Relaxed surfaces of Co2CuGe2 (Pmma)

Miller indices refer to the conventional cell with roughly a = 5.0 Å, b = 3.8 Å, c = 6.6 Å. A slab's termination, or an adsorbate's site, needn't be the most stable one. Unless it was free, the lattice is the bulk crystal's, which may come from another functional.

A (010) slab (12 Co, 6 Cu and 12 Ge atoms, net moment 6.5 μB), relaxed in r2SCAN with the first 10 atoms held:
30
Lattice="4.9595 0 0 0 6.6261 0 0 0 23.7155" pbc="T T F"
Ge 1.24 0.806 10.9
Cu 0 3.313 10.9
Cu 2.48 3.313 10.9
Ge 3.72 5.82 10.9
Co 0 0 12.815
Co 2.48 0 12.815
Ge 3.72 2.009 12.815
Co 1.24 2.261 12.815
Co 3.72 4.365 12.815
Ge 1.24 4.617 12.815
Ge 1.24 0.878 7.042
Ge 3.72 5.749 7.042
Cu 0 3.313 7.086
Cu 2.48 3.313 7.086
Ge 3.72 1.988 8.935
Ge 1.24 4.638 8.935
Co 0 0 8.984
Co 2.48 0 8.984
Co 1.24 2.286 9.009
Co 3.72 4.341 9.009
Ge 1.24 0.836 14.72
Ge 3.72 5.79 14.72
Cu 0 3.313 14.757
Cu 2.48 3.313 14.757
Co 0 0 16.499
Co 2.48 0 16.499
Co 1.24 2.299 16.681
Co 3.72 4.327 16.681
Ge 3.72 1.94 16.855
Ge 1.24 4.686 16.855

A (001) slab (8 Co, 4 Cu and 8 Ge atoms, net moment 4.5 μB), relaxed in r2SCAN with the first 8 atoms held:
20
Lattice="3.8302 0 0 0 4.9595 0 0 0 26.1897" pbc="T T F"
Ge 1.915 3.72 10.881
Co 0 0 11.687
Co 0 2.48 11.687
Ge 1.915 1.24 12.494
Ge 0 3.72 13.696
Co 0 1.24 13.948
Cu 1.915 0 15
Cu 1.915 2.48 15
Ge 0 3.72 7.018
Co 0 1.24 7.294
Cu 1.915 0.002 8.288
Cu 1.915 2.478 8.288
Co 0 3.72 9.467
Ge 0 1.24 9.654
Co 0 3.72 16.053
Ge 0 1.24 16.283
Ge 1.915 3.72 17.629
Co 0 0.029 18.247
Co 0 2.451 18.247
Ge 1.915 1.24 18.862

A (011) slab (16 Co, 8 Cu and 16 Ge atoms, net moment 13.5 μB), relaxed in r2SCAN:
40
Lattice="4.9595 0 0 0 7.6535 0 0 0 26.5971" pbc="T T F"
Ge 1.24 3.68 7.112
Ge 1.24 0.096 7.203
Co 3.72 0.09 7.308
Cu 0.013 5.767 8.169
Cu 2.466 5.767 8.169
Co 0.043 1.893 8.298
Co 2.436 1.893 8.298
Ge 3.72 3.763 9.05
Co 1.24 3.898 9.512
Ge 3.72 0.285 9.665
Ge 1.24 1.666 10.411
Co 3.72 5.694 10.45
Ge 1.24 5.957 10.566
Cu 2.492 3.851 11.636
Cu 4.947 3.851 11.636
Co 0.004 7.653 11.669
Co 2.476 7.653 11.669
Ge 3.72 1.744 12.647
Co 1.24 1.982 12.768
Ge 3.72 5.963 12.856
Ge 1.24 7.428 13.741
Co 3.72 3.754 13.829
Ge 1.24 3.993 13.95
Co 2.484 5.738 14.928
Co 4.955 5.738 14.928
Cu 0.012 1.886 14.961
Cu 2.468 1.886 14.961
Ge 3.72 7.433 16.031
Co 1.24 0.043 16.147
Ge 3.72 4.07 16.186
Ge 1.24 5.452 16.933
Co 3.72 1.839 17.085
Ge 1.24 1.974 17.547
Co 2.523 3.843 18.299
Co 4.916 3.843 18.299
Cu 2.493 7.623 18.428
Cu 4.946 7.623 18.428
Co 1.24 5.646 19.289
Ge 3.72 5.641 19.394
Ge 3.72 2.057 19.485

A (211) slab (24 Co, 12 Cu and 24 Ge atoms, net moment 13.6 μB), relaxed in r2SCAN:
60
Lattice="7.6535 0 0 3.8199 8.2814 0 0 0 24.8512" pbc="T T F"
Ge 7.551 7.137 7.071
Ge 4.008 7.235 7.244
Cu 3.869 1.396 7.433
Co 1.977 3.023 7.361
Cu 9.644 5.578 7.425
Co 7.628 1.467 7.451
Co 5.757 5.739 7.508
Ge 4.058 4.03 7.622
Ge 7.422 3.972 7.552
Co 9.547 8.002 7.871
Ge 1.761 1.45 9.025
Ge 5.948 1.747 9.153
Co 7.718 5.766 9.199
Co 5.738 4.126 9.375
Co 7.645 0.034 9.505
Cu 1.96 4.172 9.481
Cu 7.67 8.256 9.471
Ge 5.473 6.539 9.681
Co 3.761 2.488 9.769
Ge 9.752 6.731 9.869
Ge 7.478 4.181 11.005
Co 1.976 0.159 11.115
Ge 4.087 4.405 11.168
Cu 1.916 2.654 11.43
Co 5.743 2.671 11.41
Co 3.832 6.782 11.454
Cu 7.65 6.796 11.46
Ge 7.395 0.911 11.683
Ge 4 1.12 11.807
Co 9.505 5.138 11.763
Ge 5.556 6.847 13.045
Co 7.705 2.829 13.088
Ge 9.815 7.055 13.168
Cu 1.906 1.171 13.391
Co 5.725 1.185 13.397
Co 3.814 5.296 13.441
Cu 7.64 5.313 13.421
Ge 5.47 3.562 13.683
Co 7.581 7.808 13.737
Ge 2.079 3.786 13.846
Ge 7.458 1.236 14.982
Co 5.795 5.479 15.082
Ge 4.084 1.427 15.17
Co 9.565 7.933 15.346
Cu 7.596 3.795 15.37
Cu 5.707 7.993 15.38
Co 3.818 3.841 15.476
Co 1.839 2.201 15.652
Ge 3.609 6.22 15.698
Ge 7.795 6.517 15.826
Co 3.829 8.246 16.981
Ge 5.499 3.937 17.229
Co 3.799 2.228 17.343
Ge 2.134 3.995 17.299
Cu 7.566 2.389 17.426
Co 9.582 6.5 17.4
Cu 5.687 6.571 17.418
Co 7.58 4.944 17.49
Ge 5.549 0.732 17.607
Ge 2.006 0.83 17.78

A (013) slab (24 Co, 12 Cu and 24 Ge atoms, net moment 17.7 μB), relaxed in r2SCAN:
60
Lattice="4.9595 0 0 0 13.2643 0 0 0 24.2231" pbc="T T F"
Ge 3.72 1.193 7.006
Ge 1.24 12.038 7.097
Co 1.24 1.127 7.244
Cu 0.003 3.371 7.348
Cu 2.477 3.371 7.348
Co 3.72 5.553 7.365
Co 0.015 9.958 7.392
Co 2.465 9.958 7.392
Ge 1.24 5.504 7.454
Ge 3.72 7.895 7.566
Ge 1.24 8.649 8.971
Ge 3.72 11.088 8.988
Cu 0 0.036 9.119
Cu 2.48 0.036 9.119
Co 3.72 2.201 9.26
Co 0.004 6.61 9.27
Co 2.475 6.61 9.27
Ge 1.24 2.333 9.359
Co 1.24 11.076 9.375
Ge 3.72 4.559 9.543
Ge 1.24 5.382 10.932
Ge 3.72 7.651 10.962
Co 3.72 12.163 11.061
Co 0.012 3.321 11.175
Co 2.468 3.321 11.175
Co 1.24 7.791 11.205
Cu 2.488 9.963 11.176
Cu 4.951 9.963 11.176
Ge 1.24 12.307 11.309
Ge 3.72 1.259 11.406
Ge 1.24 2.059 12.817
Ge 3.72 4.275 12.914
Cu 0.009 6.62 13.047
Cu 2.471 6.62 13.047
Co 3.72 8.791 13.018
Co 2.492 13.261 13.048
Co 4.948 13.261 13.048
Co 1.24 4.419 13.163
Ge 1.24 8.931 13.261
Ge 3.72 11.2 13.291
Ge 1.24 12.023 14.68
Co 3.72 5.507 14.848
Ge 3.72 0.985 14.864
Co 1.24 1.117 14.963
Co 2.484 9.972 14.953
Co 4.955 9.972 14.953
Cu 0 3.282 15.104
Cu 2.48 3.282 15.104
Ge 1.24 5.494 15.235
Ge 3.72 7.933 15.252
Ge 1.24 8.687 16.657
Co 2.495 6.624 16.831
Co 4.945 6.624 16.831
Ge 3.72 11.079 16.769
Co 1.24 11.029 16.858
Cu 2.483 13.211 16.875
Cu 4.957 13.211 16.875
Co 3.72 2.191 16.98
Ge 3.72 4.544 17.126
Ge 1.24 2.125 17.217

A (010) slab (24 Co, 12 Cu and 24 Ge atoms, net moment 17.7 μB), relaxed in r2SCAN:
60
Lattice="4.9595 0 0 0 13.2523 0 0 0 25.6306" pbc="T T F"
Ge 1.24 7.638 7.119
Cu 0 9.939 7.096
Cu 2.48 9.939 7.096
Ge 3.72 12.241 7.119
Ge 3.72 2.002 8.751
Ge 1.24 4.625 8.751
Co 1.24 2.269 8.92
Co 3.72 4.357 8.92
Ge 3.72 8.578 8.864
Ge 1.24 11.3 8.864
Co 2.489 0.012 8.972
Co 4.95 0.012 8.972
Co 0.01 6.614 8.972
Co 2.47 6.614 8.972
Co 1.24 8.977 9.1
Co 3.72 10.902 9.1
Cu 0 3.313 10.826
Cu 2.48 3.313 10.826
Ge 1.24 0.801 10.878
Ge 3.72 5.825 10.878
Ge 1.24 7.425 10.916
Ge 3.72 12.454 10.916
Cu 0 9.939 10.984
Cu 2.48 9.939 10.984
Co 0 0 12.815
Co 2.48 0 12.815
Ge 3.72 2.004 12.764
Co 1.24 2.271 12.754
Co 3.72 4.355 12.754
Ge 1.24 4.623 12.764
Co 0 6.626 12.815
Co 2.48 6.626 12.815
Ge 3.72 8.63 12.867
Co 1.24 8.897 12.877
Co 3.72 10.981 12.877
Ge 1.24 11.249 12.867
Cu 0 3.313 14.646
Cu 2.48 3.313 14.646
Ge 1.24 0.799 14.714
Ge 3.72 5.828 14.714
Ge 1.24 7.427 14.753
Cu 0 9.939 14.804
Cu 2.48 9.939 14.804
Ge 3.72 12.451 14.753
Co 1.24 2.351 16.531
Co 3.72 4.275 16.531
Co 2.489 6.638 16.658
Co 4.95 6.638 16.658
Co 1.24 8.895 16.711
Co 3.72 10.983 16.711
Co 0.01 13.24 16.658
Co 2.47 13.24 16.658
Ge 3.72 1.952 16.766
Ge 1.24 4.674 16.766
Ge 3.72 8.628 16.88
Ge 1.24 11.251 16.88
Ge 1.24 1.012 18.512
Cu 0 3.313 18.534
Cu 2.48 3.313 18.534
Ge 3.72 5.614 18.512
